Relaxed structures from a DFT study of the aqueous equilibrium [Co(C3H4N2)(H2O)5]²⁺ + C3H4N2 ⇌ [Co(C3H4N2)2(H2O)4]²⁺ + H2O; ligand, in any protonation state: imidazole

They can include metastable forms and fragments. Learned potentials proposed many of the starting structures.

A dissolved species (6 C, 1 Co, 16 H, 4 N and 4 O atoms, charge +2, quartet), relaxed in B3LYP-D4 in a continuum of water:
31
pbc="F F F"
Co 0.867 -0.067 -0.158
C -0.783 2.901 2.427
C 0.215 2.049 2.026
N -0.19 1.384 0.883
C -1.41 1.825 0.598
N -1.798 2.741 1.508
H -0.861 3.592 3.262
H 1.186 1.871 2.48
H -2.028 1.506 -0.238
C -2.573 -2.262 -1.446
C -1.745 -1.169 -1.481
N -0.698 -1.368 -0.601
C -0.889 -2.558 -0.044
N -2.011 -3.125 -0.532
H -3.491 -2.499 -1.978
H -1.829 -0.264 -2.075
H -0.25 -3.029 0.7
O 0.522 0.984 -2.034
O 1.445 -1.083 1.646
O 2.659 1.155 0.126
O 2.17 -1.493 -1.196
H 1.781 -1.865 -2.004
H 0.676 0.46 -2.837
H 1.998 -1.869 1.509
H 3.475 0.827 -0.284
H 1.94 -0.525 2.266
H 2.579 2.077 -0.167
H -2.376 -4.037 -0.263
H -2.692 3.229 1.511
H 3.046 -1.17 -1.462
H 1.063 1.782 -2.141

A dissolved species (6 C, 1 Co, 14 H, 4 N and 3 O atoms, charge +2, quartet), relaxed in B3LYP-D4 in a continuum of water:
28
pbc="F F F"
Co -0.481 0.1 0.778
C -0.612 3.276 -1.985
C -0.513 2.765 -0.716
N -0.64 1.387 -0.778
C -0.81 1.072 -2.059
N -0.796 2.188 -2.811
H -0.569 4.292 -2.366
H -0.363 3.286 0.226
H -0.938 0.07 -2.461
C 2.063 -3.085 -0.337
C 0.916 -2.35 -0.487
N 0.893 -1.356 0.477
C 2.007 -1.489 1.194
N 2.731 -2.523 0.729
H 2.456 -3.939 -0.883
H 0.117 -2.461 -1.214
H 2.307 -0.866 2.033
O 0.609 1.397 2.039
O -1.835 -0.124 2.32
O -1.949 -1.194 -0.309
H -2.81 -0.767 -0.44
H -1.928 0.601 2.961
H 0.898 1.016 2.884
H 3.624 -2.834 1.108
H -0.904 2.216 -3.824
H -2.732 -0.443 2.13
H 1.405 1.793 1.649
H -2.147 -2.028 0.144

A dissolved species (6 C, 1 Co, 12 H, 4 N and 2 O atoms, charge +2, quartet), relaxed in B3LYP-D4 in a continuum of water:
25
pbc="F F F"
Co 0.645 0.25 -0.518
C 0.364 -3.717 0.755
C 0.782 -2.42 0.899
N 0.341 -1.69 -0.192
C -0.332 -2.529 -0.979
N -0.333 -3.757 -0.433
H 0.498 -4.597 1.378
H 1.362 -1.964 1.698
H -0.813 -2.278 -1.922
C -2.233 2.998 0.745
C -1.753 2.051 -0.12
N -0.514 1.626 0.333
C -0.253 2.303 1.45
N -1.27 3.137 1.722
H -3.154 3.575 0.754
H -2.201 1.649 -1.025
H 0.641 2.209 2.063
O 2.523 0.59 0.192
O 0.366 0.525 -2.515
H 0.379 1.441 -2.841
H 3.209 -0.062 -0.036
H -1.316 3.766 2.523
H -0.779 -4.579 -0.839
H 0.921 0.013 -3.128
H 2.92 1.464 0.037

A dissolved species (6 C, 1 Co, 16 H, 4 N and 4 O atoms, charge +2, quartet), relaxed in B3LYP-D4 in a continuum of water:
31
pbc="F F F"
Co -0.405 -0.811 0.162
C -1.201 3.326 0.783
C -0.393 2.217 0.797
N -1.125 1.12 0.382
C -2.352 1.556 0.121
N -2.433 2.882 0.353
H -1.016 4.367 1.035
H 0.655 2.136 1.071
H -3.187 0.953 -0.229
C 3.631 0.336 -0.694
C 2.607 0.039 0.17
N 1.49 -0.321 -0.56
C 1.831 -0.242 -1.841
N 3.116 0.152 -1.957
H 4.656 0.655 -0.527
H 2.598 0.06 1.256
H 1.187 -0.455 -2.691
O -2.327 -1.553 0.905
O 0.178 -2.916 0.138
O 0.334 -0.75 2.212
O -1.261 -1.08 -1.794
H -0.921 -1.842 -2.29
H -2.347 -2.51 1.069
H -0.363 -3.492 -0.425
H -0.368 -0.637 2.872
H 3.614 0.289 -2.835
H -2.225 -1.192 -1.777
H -2.623 -1.148 1.736
H -3.266 3.454 0.228
H 1.092 -3.056 -0.159
H 0.823 -1.54 2.491

A dissolved species with 12 outer waters (6 C, 1 Co, 40 H, 4 N and 16 O atoms, charge +2, quartet), relaxed in B3LYP-D4 in a continuum of water:
67
pbc="F F F"
Co 0.45 0.501 -0.249
C -0.206 4.686 0.179
C 0.579 3.56 0.202
N -0.192 2.469 -0.144
C -1.417 2.929 -0.374
N -1.464 4.262 -0.188
H 0.015 5.731 0.384
H 1.635 3.461 0.441
H -2.276 2.33 -0.67
C 4.541 1.078 -1.398
C 3.552 0.847 -0.474
N 2.327 0.854 -1.111
C 2.567 1.086 -2.394
N 3.893 1.228 -2.604
H 5.622 1.148 -1.308
H 3.639 0.677 0.595
H 1.822 1.159 -3.182
O -1.418 -0.067 0.845
O 0.948 -1.622 -0.205
O 1.304 0.723 1.767
O -0.495 0.208 -2.159
H -0.108 -0.526 -2.701
H -1.365 -0.926 1.344
H 0.18 -2.161 -0.506
H 0.589 1.128 2.303
H 4.333 1.412 -3.503
H -1.438 -0.043 -2.025
H -1.512 0.618 1.542
H -2.301 4.86 -0.306
H 1.157 -1.892 0.725
H 1.436 -0.176 2.148
O -3.73 5.962 -0.486
H -4.482 5.719 0.078
H -4.099 5.982 -1.383
O -3.241 -2.447 4.282
H -3.954 -1.805 4.135
H -2.895 -2.226 5.161
O 1.358 -1.924 2.445
H 0.411 -2.151 2.611
H 1.914 -2.583 2.921
O 0.485 -1.943 -3.513
H 0.53 -1.995 -4.479
H 1.4 -2.118 -3.174
O -2.892 -0.753 -1.29
H -3.824 -0.517 -1.401
H -2.605 -0.418 -0.407
O -1.226 -4.567 0.714
H -2.013 -5.133 0.684
H -1.209 -4.1 -0.153
O 2.8 -2.282 -2.13
H 2.248 -2.059 -1.342
H 3.061 -3.206 -2.003
O -1.16 -2.946 -1.49
H -1.878 -2.278 -1.465
H -0.667 -2.764 -2.319
O -1.052 1.816 2.867
H -1.346 1.725 3.787
H -1.137 2.762 2.663
O 3.007 -3.719 3.735
H 2.918 -4.627 3.404
H 2.832 -3.791 4.687
O -1.309 -2.343 2.309
H -1.369 -3.183 1.791
H -1.997 -2.39 3.013
O -0.513 2.616 -3.602
H -0.487 1.765 -3.11
H -0.276 2.38 -4.51
